Relaxed surfaces of Pt3Sn2 (Pnma)

Miller indices refer to the conventional cell with roughly a = 7.7 Å, b = 5.6 Å, c = 8.9 Å. A slab's termination, or an adsorbate's site, needn't be the most stable one. Unless it was free, the lattice is the bulk crystal's, which may come from another functional.

A (001) slab (24 Pt and 16 Sn atoms), relaxed in r2SCAN with the first 20 atoms held:
40
Lattice="5.5636 0 0 0 7.5665 0 0 0 30.2444" pbc="T T F"
Pt 4.173 0.723 11.59
Sn 1.391 0.669 11.676
Pt 2.783 5.73 11.932
Pt 5.562 5.73 11.932
Sn 4.173 3.359 12.122
Sn 1.391 4.208 13.672
Pt 0.001 1.836 13.862
Pt 2.781 1.836 13.862
Sn 4.173 6.898 14.119
Pt 1.391 6.843 14.204
Pt 1.391 3.06 16.04
Sn 4.173 3.114 16.126
Pt 0.001 5.62 16.382
Pt 2.781 5.62 16.382
Sn 1.391 0.425 16.572
Sn 4.173 7.142 18.122
Pt 2.783 1.947 18.312
Pt 5.562 1.947 18.312
Sn 1.391 4.452 18.569
Pt 4.173 4.507 18.654
Sn 4.173 3.386 7.17
Pt 1.391 3.145 7.31
Sn 1.391 0.489 7.496
Pt 0.069 5.705 7.605
Pt 2.713 5.705 7.605
Sn 4.173 7.213 9.162
Pt 0.011 1.96 9.468
Pt 2.771 1.96 9.468
Sn 1.391 4.494 9.731
Pt 4.173 4.503 9.797
Pt 4.173 0.72 20.447
Sn 1.391 0.711 20.513
Pt 0.011 5.743 20.776
Pt 2.771 5.743 20.776
Sn 4.173 3.429 21.082
Pt 0.069 1.922 22.639
Pt 2.713 1.922 22.639
Sn 1.391 4.272 22.748
Pt 1.391 6.928 22.935
Sn 4.173 7.169 23.075

A (100) slab (24 Pt and 16 Sn atoms), relaxed in r2SCAN with the first 14 atoms held:
40
Lattice="5.5636 0 0 0 8.9002 0 0 0 28.5636" pbc="T T F"
Pt 0.001 7.935 12.335
Pt 2.781 7.935 12.335
Pt 2.783 3.485 12.445
Pt 5.562 3.485 12.445
Sn 4.173 5.671 13.613
Pt 1.391 5.757 13.558
Sn 4.173 0.775 13.857
Sn 1.391 8.125 14.706
Pt 4.173 3.143 15.005
Sn 1.391 3.229 14.951
Pt 0.001 5.415 16.118
Pt 2.781 5.415 16.118
Pt 2.783 0.965 16.229
Pt 5.562 0.965 16.229
Sn 1.391 8.181 7.006
Sn 1.391 3.224 7.527
Pt 4.173 3.116 7.714
Pt 2.795 0.982 8.574
Pt 5.55 0.982 8.574
Pt 2.791 5.39 8.626
Pt 5.554 5.39 8.626
Sn 4.173 7.705 9.612
Pt 1.391 7.633 9.658
Sn 4.173 3.688 10.188
Sn 1.391 5.318 10.948
Sn 1.391 1.176 11.06
Pt 4.173 1.25 11.268
Pt 1.391 7.65 17.295
Sn 4.173 7.724 17.503
Sn 4.173 3.582 17.616
Sn 1.391 5.212 18.376
Pt 4.173 1.267 18.906
Sn 1.391 1.195 18.952
Pt 0.01 3.51 19.937
Pt 2.772 3.51 19.937
Pt 0.014 7.919 19.989
Pt 2.768 7.919 19.989
Pt 1.391 5.784 20.849
Sn 4.173 5.677 21.036
Sn 4.173 0.719 21.558

A (101) slab (24 Pt and 16 Sn atoms), relaxed in r2SCAN with the first 18 atoms held:
40
Lattice="5.5636 0 0 0 11.6819 0 0 0 25.2465" pbc="T T F"
Sn 1.391 8.916 10.566
Pt 2.783 11.228 10.599
Pt 5.562 11.228 10.599
Pt 1.391 6.368 11.226
Sn 4.173 6.338 11.323
Pt 2.783 3.916 11.849
Pt 5.562 3.916 11.849
Sn 1.391 1.364 12.342
Pt 4.173 1.464 12.328
Pt 1.391 10.218 12.919
Sn 4.173 10.318 12.905
Pt 0.001 7.766 13.397
Pt 2.781 7.766 13.397
Sn 1.391 5.344 13.924
Pt 4.173 5.314 14.021
Pt 0.001 0.454 14.647
Pt 2.781 0.454 14.647
Sn 4.173 2.766 14.68
Sn 4.173 5.467 7.328
Pt 1.391 5.398 7.378
Pt 2.798 2.978 7.745
Pt 5.547 2.978 7.745
Sn 1.391 0.647 8.18
Pt 4.173 0.499 8.273
Sn 4.173 9.565 8.715
Pt 0.003 7.313 8.87
Pt 2.779 7.313 8.87
Sn 1.391 4.243 9.628
Sn 4.173 2.51 9.964
Sn 1.391 9.172 15.283
Sn 4.173 7.439 15.619
Pt 2.784 4.368 16.376
Pt 5.561 4.368 16.376
Sn 1.391 2.117 16.531
Pt 1.391 11.183 16.974
Sn 4.173 11.035 17.067
Pt 0.017 8.704 17.501
Pt 2.765 8.704 17.501
Sn 1.391 6.215 17.918
Pt 4.173 6.284 17.869

A (302) slab (60 Pt and 40 Sn atoms), relaxed in r2SCAN with the first 20 atoms held:
100
Lattice="5.5636 0 0 0 30.691 0 0 0 23.7481" pbc="T T F"
Sn 1.391 28.361 11.528
Pt 1.391 25.734 11.697
Pt 0.001 7.809 11.753
Pt 2.781 7.809 11.753
Pt 2.783 23.209 11.85
Pt 5.562 23.209 11.85
Sn 4.173 25.687 11.787
Sn 4.173 2.988 11.887
Sn 1.391 4.755 11.861
Pt 0.001 15.225 11.899
Pt 2.781 15.225 11.899
Pt 1.391 17.723 11.889
Sn 4.173 17.825 11.894
Sn 1.391 20.609 11.854
Pt 4.173 20.711 11.859
Sn 1.391 12.747 11.961
Pt 2.783 30.625 11.995
Pt 5.562 30.625 11.995
Pt 4.173 12.7 12.051
Sn 4.173 10.073 12.22
Sn 1.391 13.063 7.15
Sn 1.391 5.364 7.178
Sn 4.173 10.107 7.155
Sn 4.173 2.361 7.299
Pt 1.391 2.687 7.375
Sn 4.173 25.561 7.42
Sn 1.391 28.333 7.389
Pt 4.173 28.311 7.523
Sn 4.173 17.839 7.59
Sn 1.391 20.693 7.626
Pt 2.8 23.065 7.639
Pt 5.546 23.065 7.639
Pt 1.391 25.541 7.566
Pt 0.027 0.029 7.723
Pt 2.755 0.029 7.723
Pt 2.824 15.534 7.654
Pt 5.521 15.534 7.654
Pt 4.173 20.511 7.716
Pt 2.812 7.655 7.76
Pt 5.534 7.655 7.76
Pt 0.003 11.638 9.13
Pt 2.779 11.638 9.13
Sn 1.391 16.832 9.389
Sn 4.173 14.004 9.489
Sn 1.391 9.193 9.581
Pt 2.788 27.044 9.627
Pt 5.557 27.044 9.627
Pt 2.786 3.786 9.706
Pt 5.56 3.786 9.706
Pt 1.391 6.24 9.747
Sn 4.173 6.313 9.699
Pt 1.391 14.071 9.684
Sn 4.173 22.213 9.736
Sn 1.391 24.012 9.686
Sn 1.391 1.259 9.778
Pt 4.173 9.29 9.759
Pt 2.797 19.114 9.768
Pt 5.549 19.114 9.768
Pt 4.173 1.34 9.945
Sn 4.173 29.382 9.932
Pt 1.391 6.403 13.803
Sn 1.391 9.052 13.816
Sn 1.391 1.43 14.049
Pt 4.173 1.503 14.001
Pt 0.004 3.957 14.042
Pt 2.778 3.957 14.042
Sn 4.173 6.484 13.97
Sn 1.391 16.221 14.012
Pt 0.015 19.32 13.981
Pt 2.767 19.32 13.981
Pt 1.391 29.144 13.99
Pt 0.007 11.39 14.121
Pt 2.775 11.39 14.121
Sn 4.173 14.422 14.062
Pt 4.173 24.363 14.064
Sn 4.173 29.241 14.167
Sn 1.391 24.43 14.259
Sn 4.173 21.602 14.359
Pt 2.784 26.796 14.618
Pt 5.561 26.796 14.618
Pt 0.03 0.088 15.988
Pt 2.752 0.088 15.988
Pt 2.809 7.714 16.025
Pt 5.537 7.714 16.025
Pt 1.391 17.924 16.032
Pt 0.018 15.369 16.109
Pt 2.764 15.369 16.109
Sn 4.173 17.741 16.122
Pt 0.043 22.901 16.094
Pt 2.739 22.901 16.094
Pt 1.391 10.123 16.225
Pt 4.173 12.893 16.182
Sn 1.391 20.595 16.158
Sn 1.391 12.874 16.328
Pt 4.173 5.056 16.374
Sn 1.391 5.382 16.449
Sn 4.173 10.101 16.359
Sn 4.173 2.379 16.57
Sn 4.173 25.371 16.599
Sn 1.391 28.328 16.593
